Relaxed structures: I-42d ZnSnAs2(100) on C2/m Ga2O3(100)

1 cell of ZnSnAs2(100) on 4 of Ga2O3(100), with [010] along [010]; the film is strained by +3.9% and −0.8% in the plane and −1.5% along its normal. The learned potential PET-MAD placed the film on the substrate, for up to three pairs of terminations. DFT then relaxed up to 6 Å on each side of the interface, with the rest of the substrate held and the rest of the film rigid, and the same atoms of each slab alone.

The interface (32 As, 64 Ga, 96 O, 16 Sn and 16 Zn atoms), relaxed in r2SCAN+rVV10:
224
Lattice="6.0793 0 0 0 11.6139 0 0 0 60.48" pbc="T T F"
O 1.518 1.219 7.699
O 4.557 1.219 7.699
O 1.52 4.522 7.717
O 4.559 4.522 7.717
O 1.518 7.026 7.699
O 4.557 7.026 7.699
O 1.52 10.329 7.717
O 4.559 10.329 7.717
Ga 3.038 5.777 7.976
Ga 6.077 5.777 7.976
Ga 3.038 11.584 7.976
Ga 6.077 11.584 7.976
Ga 1.519 2.866 8.576
Ga 4.559 2.866 8.576
Ga 1.519 8.673 8.576
Ga 4.559 8.673 8.576
O -0.001 2.855 9.638
O 3.039 2.855 9.638
O -0.001 8.661 9.638
O 3.039 8.661 9.638
O 0 5.8 9.866
O 3.04 5.8 9.866
O 0 11.607 9.866
O 3.04 11.607 9.866
Ga 1.52 5.769 10.881
Ga 4.559 5.769 10.881
Ga 1.52 11.575 10.881
Ga 4.559 11.575 10.881
Ga 3.038 2.958 11.587
Ga 6.077 2.958 11.587
Ga 3.038 8.765 11.587
Ga 6.077 8.765 11.587
O 1.518 4.153 11.722
O 4.558 4.153 11.722
O 1.518 9.96 11.722
O 4.558 9.96 11.722
O 1.519 1.573 11.791
O 4.559 1.573 11.791
O 1.519 7.38 11.791
O 4.559 7.38 11.791
O 0 2.749 13.61
O 3.04 2.749 13.61
O 0 8.556 13.61
O 3.04 8.556 13.61
O 0 0.141 13.698
O 3.04 0.141 13.698
O 0 5.948 13.698
O 3.04 5.948 13.698
Ga 1.52 1.353 13.778
Ga 4.559 1.353 13.778
Ga 1.52 7.16 13.778
Ga 4.559 7.16 13.778
Ga 0 4.341 14.586
Ga 3.04 4.341 14.586
Ga 0 10.148 14.586
Ga 3.04 10.148 14.586
O 1.52 4.299 15.625
O 4.559 4.299 15.625
O 1.52 10.106 15.625
O 4.559 10.106 15.625
O 1.52 1.485 15.709
O 4.559 1.485 15.709
O 1.52 7.292 15.709
O 4.559 7.292 15.709
Ga 0 1.442 16.748
Ga 3.04 1.442 16.748
Ga 0 7.249 16.748
Ga 3.04 7.249 16.748
Ga 1.52 4.431 17.555
Ga 4.559 4.431 17.555
O 0 5.643 17.635
O 3.04 5.643 17.635
Ga 1.52 10.237 17.555
Ga 4.559 10.237 17.555
O 0 11.45 17.635
O 3.04 11.45 17.635
O 0 3.035 17.723
O 3.04 3.035 17.723
O 0 8.842 17.723
O 3.04 8.842 17.723
O 1.52 1.599 19.64
O 4.559 1.599 19.64
O 1.52 4.206 19.552
O 4.559 4.206 19.552
O 1.52 7.406 19.64
O 4.559 7.406 19.64
O 1.52 10.013 19.552
O 4.559 10.013 19.552
Ga 0 2.811 19.72
Ga 3.04 2.811 19.72
Ga 0 8.618 19.72
Ga 3.04 8.618 19.72
Ga 1.52 5.799 20.527
Ga 4.559 5.799 20.527
Ga 1.52 11.606 20.527
Ga 4.559 11.606 20.527
O 0 2.942 21.65
O 3.04 2.942 21.65
O 0 5.756 21.566
O 3.04 5.756 21.566
O 0 8.749 21.65
O 3.04 8.749 21.65
O 0 11.563 21.566
O 3.04 11.563 21.566
Ga 1.52 2.9 22.689
Ga 4.559 2.9 22.689
Ga 1.52 8.707 22.689
Ga 4.559 8.707 22.689
Ga 0 0.081 23.497
Ga 3.04 0.081 23.497
Ga 0 5.888 23.497
Ga 3.04 5.888 23.497
O 1.52 1.293 23.577
O 4.559 1.293 23.577
O 1.52 7.1 23.577
O 4.559 7.1 23.577
O 1.52 4.492 23.665
O 4.559 4.492 23.665
O 1.52 10.299 23.665
O 4.559 10.299 23.665
O 0.011 5.665 25.481
O 3.031 5.669 25.491
O 0.011 11.472 25.48
O 3.031 11.476 25.487
O 0.007 3.072 25.563
O 3.027 3.067 25.573
O 0.017 8.88 25.58
O 3.036 8.876 25.577
Ga 1.518 4.283 25.668
Ga 4.556 4.268 25.657
Ga 1.528 10.087 25.669
Ga 4.562 10.071 25.659
Ga 0.028 1.46 26.42
Ga 3.004 1.459 26.443
Ga 0.047 7.26 26.436
Ga 3.015 7.269 26.457
O 4.567 1.412 27.402
O 4.58 7.223 27.403
O 1.505 1.418 27.512
O 1.522 7.225 27.524
O 1.507 4.395 27.614
O 4.557 4.384 27.58
O 1.53 10.227 27.617
O 4.566 10.22 27.583
Ga 6.059 4.342 28.634
Ga 3.043 4.436 28.64
Ga 6.077 10.114 28.61
Ga 3.06 10.227 28.662
Ga 4.511 1.532 29.258
Ga 4.551 7.307 29.272
Ga 1.564 1.537 29.484
O 6.04 2.686 29.508
O 3.056 2.785 29.468
Ga 1.582 7.313 29.542
O 6.065 8.508 29.523
O 3.086 8.571 29.456
O 3.086 0.241 29.56
O 6.027 5.934 29.624
O 3.102 6.027 29.566
O 6.037 0.081 29.684
Zn 5.968 5.624 31.692
Sn 5.935 11.285 31.842
As 4.337 3.978 32.174
As 1.474 7.291 32.23
As 1.662 1.386 32.259
As 4.184 9.654 32.319
Sn 2.983 5.684 33.683
Zn 5.987 8.563 33.734
Sn 6.042 2.835 33.806
Zn 3.118 11.401 33.769
As 1.484 10.013 35.035
As 4.426 1.305 35.202
As 4.642 7.093 35.19
As 1.526 4.25 35.353
Zn 3.014 2.751 36.626
Zn 6.052 5.662 36.627
Sn 3.013 8.563 36.628
Sn 6.053 11.459 36.629
As 4.534 4.206 37.923
As 1.619 1.305 38.066
As 1.369 7.107 38.068
As 4.532 10.013 38.211
Sn 6.053 2.756 39.511
Sn 3.014 5.652 39.512
Zn 6.053 8.558 39.509
Zn 3.012 11.47 39.51
As 1.494 10.013 40.806
As 4.658 7.112 40.949
As 4.408 1.3 40.951
As 1.492 4.206 41.094
Zn 3.014 2.751 42.392
Zn 6.052 5.662 42.392
Sn 3.013 8.563 42.394
Sn 6.053 11.459 42.394
As 4.534 4.206 43.689
As 1.619 1.305 43.831
As 1.369 7.107 43.834
As 4.532 10.013 43.977
Sn 6.053 2.756 45.276
Sn 3.014 5.652 45.277
Zn 6.053 8.558 45.275
Zn 3.012 11.47 45.275
As 1.494 10.013 46.571
As 4.408 1.3 46.717
As 4.658 7.112 46.714
As 1.492 4.206 46.859
Zn 3.014 2.751 48.158
Zn 6.052 5.662 48.158
Sn 3.013 8.563 48.159
Sn 6.053 11.459 48.16
As 4.56 4.184 49.413
As 1.609 1.31 49.586
As 1.359 7.116 49.593
As 4.518 10.024 49.752
Sn 2.986 5.573 50.989
Sn 5.993 2.701 51.078
Zn 0.011 8.603 51.065
Zn 3.063 11.601 51.091
As 4.7 6.987 52.53
As 1.191 10.366 52.51
As 4.667 1.073 52.642
As 1.342 4.328 52.645
Sn 2.948 8.733 52.634
Zn 2.994 2.666 52.781

The strained slab of I-42d ZnSnAs2(100) alone (32 As, 16 Sn and 16 Zn atoms), relaxed in r2SCAN+rVV10:
64
Lattice="6.0793 0 0 0 11.6139 0 0 0 35.84" pbc="T T F"
Sn 5.428 0.414 6.749
Zn 6.058 5.706 8.351
As 1.652 7.302 8.44
As 4.384 4.06 8.465
As 0.947 0.664 8.862
As 5.175 10.561 8.876
Sn 2.96 5.689 10.053
Zn 0.174 8.429 10.061
Zn 3.136 11.386 10.14
Sn 5.945 2.754 10.156
As 1.541 9.986 11.418
As 4.663 7.132 11.508
As 4.351 1.308 11.622
As 1.494 4.186 11.681
Zn 3.02 2.753 12.997
Zn 6.058 5.664 12.998
Sn 3.019 8.565 12.999
Sn 6.059 11.461 13
As 4.54 4.208 14.294
As 1.625 1.306 14.437
As 1.375 7.109 14.439
As 4.538 10.014 14.582
Sn 6.059 2.758 15.882
Sn 3.02 5.654 15.883
Zn 6.059 8.56 15.88
Zn 3.019 11.471 15.88
As 1.5 10.015 17.177
As 4.415 1.302 17.322
As 4.665 7.114 17.32
As 1.498 4.207 17.465
Zn 3.02 2.753 18.763
Zn 6.058 5.664 18.763
Sn 3.019 8.565 18.765
Sn 6.059 11.461 18.765
As 4.54 4.208 20.059
As 1.625 1.306 20.202
As 1.375 7.109 20.205
As 4.538 10.014 20.348
Sn 6.059 2.758 21.647
Sn 3.02 5.654 21.648
Zn 6.059 8.56 21.646
Zn 3.019 11.471 21.646
As 1.5 10.015 22.942
As 4.415 1.302 23.087
As 4.665 7.114 23.085
As 1.498 4.207 23.23
Zn 3.02 2.753 24.528
Zn 6.058 5.664 24.529
Sn 3.019 8.565 24.53
Sn 6.059 11.461 24.531
As 4.566 4.186 25.784
As 1.615 1.312 25.957
As 1.365 7.118 25.964
As 4.524 10.025 26.123
Sn 5.999 2.703 27.448
Sn 2.992 5.574 27.36
Zn 0.017 8.605 27.435
Zn 3.069 11.603 27.462
As 4.707 6.989 28.901
As 1.197 10.368 28.881
As 4.673 1.075 29.013
As 1.348 4.33 29.015
Sn 2.954 8.735 29.005
Zn 3 2.668 29.152

The interface (32 As, 64 Ga, 96 O, 16 Sn and 16 Zn atoms), relaxed in r2SCAN+rVV10:
224
Lattice="6.0793 0 0 0 11.6139 0 0 0 61.44" pbc="T T F"
O 1.518 1.219 6.963
O 4.557 1.219 6.963
O 1.52 4.522 6.982
O 4.559 4.522 6.982
O 1.518 7.026 6.963
O 4.557 7.026 6.963
O 1.52 10.329 6.982
O 4.559 10.329 6.982
Ga 3.038 5.777 7.24
Ga 6.077 5.777 7.24
Ga 3.038 11.584 7.24
Ga 6.077 11.584 7.24
Ga 1.519 2.866 7.841
Ga 4.559 2.866 7.841
Ga 1.519 8.673 7.841
Ga 4.559 8.673 7.841
O -0.001 2.855 8.903
O 3.039 2.855 8.903
O -0.001 8.661 8.903
O 3.039 8.661 8.903
O 0 5.8 9.131
O 3.04 5.8 9.131
O 0 11.607 9.131
O 3.04 11.607 9.131
Ga 1.52 5.769 10.146
Ga 4.559 5.769 10.146
Ga 1.52 11.575 10.146
Ga 4.559 11.575 10.146
Ga 3.038 2.958 10.851
Ga 6.077 2.958 10.851
Ga 3.038 8.765 10.851
Ga 6.077 8.765 10.851
O 1.518 4.153 10.986
O 4.558 4.153 10.986
O 1.518 9.96 10.986
O 4.558 9.96 10.986
O 1.519 1.573 11.056
O 4.559 1.573 11.056
O 1.519 7.38 11.056
O 4.559 7.38 11.056
O 0 2.749 12.875
O 3.04 2.749 12.875
O 0 8.556 12.875
O 3.04 8.556 12.875
O 0 0.141 12.963
O 3.04 0.141 12.963
Ga 1.52 1.353 13.043
Ga 4.559 1.353 13.043
O 0 5.948 12.963
O 3.04 5.948 12.963
Ga 1.52 7.16 13.043
Ga 4.559 7.16 13.043
Ga 0 4.341 13.851
Ga 3.04 4.341 13.851
Ga 0 10.148 13.851
Ga 3.04 10.148 13.851
O 1.52 4.299 14.89
O 4.559 4.299 14.89
O 1.52 10.106 14.89
O 4.559 10.106 14.89
O 1.52 1.485 14.973
O 4.559 1.485 14.973
O 1.52 7.292 14.973
O 4.559 7.292 14.973
Ga 0 1.442 16.012
Ga 3.04 1.442 16.012
Ga 0 7.249 16.012
Ga 3.04 7.249 16.012
Ga 1.52 4.431 16.82
Ga 4.559 4.431 16.82
Ga 1.52 10.237 16.82
Ga 4.559 10.237 16.82
O 0 5.643 16.9
O 3.04 5.643 16.9
O 0 11.45 16.9
O 3.04 11.45 16.9
O 0 3.035 16.988
O 3.04 3.035 16.988
O 0 8.842 16.988
O 3.04 8.842 16.988
O 1.52 4.206 18.816
O 4.559 4.206 18.816
O 1.52 10.013 18.816
O 4.559 10.013 18.816
O 1.52 1.599 18.904
O 4.559 1.599 18.904
O 1.52 7.406 18.904
O 4.559 7.406 18.904
Ga 0 2.811 18.984
Ga 3.04 2.811 18.984
Ga 0 8.618 18.984
Ga 3.04 8.618 18.984
Ga 1.52 5.799 19.792
Ga 4.559 5.799 19.792
Ga 1.52 11.606 19.792
Ga 4.559 11.606 19.792
O 0 5.756 20.831
O 3.04 5.756 20.831
O 0 11.563 20.831
O 3.04 11.563 20.831
O 0 2.942 20.915
O 3.04 2.942 20.915
O 0 8.749 20.915
O 3.04 8.749 20.915
Ga 1.52 2.9 21.953
Ga 4.559 2.9 21.953
Ga 1.52 8.707 21.953
Ga 4.559 8.707 21.953
Ga 0 0.081 22.761
Ga 3.04 0.081 22.761
O 1.52 1.293 22.841
O 4.559 1.293 22.841
Ga 0 5.888 22.761
Ga 3.04 5.888 22.761
O 1.52 7.1 22.841
O 4.559 7.1 22.841
O 1.52 4.492 22.929
O 4.559 4.492 22.929
O 1.52 10.299 22.929
O 4.559 10.299 22.929
O 3.039 3.077 24.799
O 6.077 3.081 24.816
O 3.047 5.665 24.751
O 6.073 5.666 24.759
O 3.05 8.893 24.825
O 6.076 8.889 24.839
O 0.002 11.471 24.752
O 3.041 11.472 24.75
Ga 1.521 4.279 24.927
Ga 4.556 4.279 24.93
Ga 1.523 10.078 24.942
Ga 4.563 10.09 24.945
Ga 3.038 1.471 25.654
Ga 6.078 1.468 25.658
Ga 3.065 7.277 25.67
Ga 6.06 7.273 25.694
O 1.52 1.438 26.68
O 4.556 1.438 26.68
O 1.532 7.259 26.653
O 4.552 7.26 26.735
O 1.529 4.346 26.863
O 4.542 4.354 26.877
O 1.531 10.211 26.891
O 4.565 10.21 26.901
Ga 0.001 4.351 27.896
Ga 3.029 4.368 27.943
Ga 0.012 10.183 27.949
Ga 3.045 10.18 27.955
Ga 1.532 7.283 28.526
Ga 1.519 1.459 28.564
Ga 4.556 1.458 28.565
O 0.024 6.018 28.698
Ga 4.56 7.273 28.682
O 3.034 2.722 28.839
O 6.072 2.72 28.816
O 3.003 6.002 28.821
O 0.041 8.545 28.822
O 3.027 8.541 28.835
O 0.002 0.212 28.851
O 3.041 0.209 28.859
As 0.525 5.059 31.33
As 4.851 6.897 31.422
Sn 5.445 3.078 32.819
Sn 2.74 5.93 32.82
Zn 5.596 8.566 33.01
Zn 3.524 1.098 33.161
As 4.462 10.55 33.975
As 1.428 1.93 34.13
As 1.361 7.652 34.257
As 4.309 4.693 34.553
Sn 6.009 0.361 35.633
Zn 5.945 6.187 35.647
Zn 2.814 3.219 35.724
Sn 2.938 9.147 35.672
As 1.379 4.72 36.965
As 4.293 1.819 37.11
As 4.543 7.622 37.108
As 1.376 10.528 37.253
Zn 2.898 0.369 38.551
Sn 5.938 3.274 38.553
Sn 2.897 6.17 38.553
Zn 5.937 9.071 38.551
As 4.418 10.527 39.848
As 1.503 1.815 39.99
As 1.253 7.626 39.993
As 4.416 4.721 40.136
Sn 5.937 0.363 41.435
Zn 2.897 3.264 41.434
Zn 5.938 6.176 41.434
Sn 2.898 9.081 41.436
As 1.379 4.72 42.73
As 4.293 1.819 42.876
As 4.543 7.622 42.873
As 1.376 10.528 43.018
Zn 2.898 0.369 44.316
Sn 5.938 3.274 44.319
Sn 2.897 6.17 44.318
Zn 5.937 9.071 44.317
As 4.418 10.527 45.613
As 1.503 1.815 45.756
As 1.253 7.626 45.758
As 4.416 4.721 45.901
Sn 5.937 0.363 47.201
Zn 2.897 3.264 47.2
Zn 5.938 6.176 47.199
Sn 2.898 9.081 47.202
As 1.379 4.72 48.496
As 4.293 1.819 48.641
As 4.543 7.622 48.639
As 1.376 10.528 48.784
Zn 5.984 9.064 50.02
Zn 2.874 0.395 50.094
Sn 5.907 3.326 50.086
Sn 2.824 6.173 50.129
As 4.526 10.546 51.208
As 1.392 1.83 51.516
As 1.308 7.769 51.594
As 4.361 4.716 51.771
Zn 5.266 6.926 52.52
Zn 3.268 2.676 52.773
Sn 3.361 8.927 52.905
Sn 6.05 0.16 52.991
As 3.94 1.062 54.466
As 2.22 10.872 54.458

The strained slab of I-42d ZnSnAs2(100) alone (32 As, 16 Sn and 16 Zn atoms), relaxed in r2SCAN+rVV10:
64
Lattice="6.0793 0 0 0 11.6139 0 0 0 38.4" pbc="T T F"
As 0.519 5.103 7.617
As 4.877 6.903 7.629
Sn 2.773 5.986 9.102
Sn 5.455 3.118 9.15
Zn 5.556 8.503 9.326
Zn 3.543 1.123 9.541
As 4.47 10.544 10.298
As 1.429 1.955 10.466
As 1.359 7.658 10.572
As 4.304 4.729 10.86
Sn 6.007 0.373 11.955
Zn 2.826 3.245 12.045
Zn 5.948 6.203 11.97
Sn 2.932 9.157 11.991
As 1.376 4.734 13.288
As 4.291 1.833 13.433
As 4.541 7.635 13.431
As 1.374 10.541 13.576
Zn 2.896 0.382 14.874
Sn 5.935 3.288 14.876
Sn 2.895 6.184 14.875
Zn 5.934 9.085 14.874
As 4.416 10.541 16.171
As 1.501 1.828 16.313
As 1.251 7.64 16.316
As 4.414 4.735 16.459
Sn 5.935 0.377 17.758
Zn 2.895 3.278 17.757
Zn 5.936 6.189 17.757
Sn 2.896 9.095 17.759
As 1.376 4.734 19.053
As 4.291 1.833 19.198
As 4.541 7.635 19.196
As 1.374 10.541 19.341
Zn 2.896 0.382 20.639
Sn 5.935 3.288 20.642
Sn 2.895 6.184 20.641
Zn 5.934 9.085 20.64
As 4.416 10.541 21.936
As 1.501 1.828 22.079
As 1.251 7.64 22.081
As 4.414 4.735 22.224
Sn 5.935 0.377 23.524
Zn 2.895 3.278 23.523
Zn 5.936 6.189 23.522
Sn 2.896 9.095 23.525
As 1.376 4.734 24.819
As 4.291 1.833 24.964
As 4.541 7.635 24.962
As 1.374 10.541 25.107
Zn 5.981 9.077 26.343
Zn 2.872 0.409 26.417
Sn 5.905 3.339 26.409
Sn 2.822 6.187 26.452
As 4.523 10.559 27.531
As 1.39 1.843 27.838
As 1.306 7.782 27.917
As 4.359 4.73 28.094
Zn 5.264 6.939 28.843
Zn 3.265 2.69 29.096
Sn 3.359 8.941 29.228
Sn 6.047 0.173 29.314
As 3.938 1.075 30.789
As 2.217 10.885 30.78
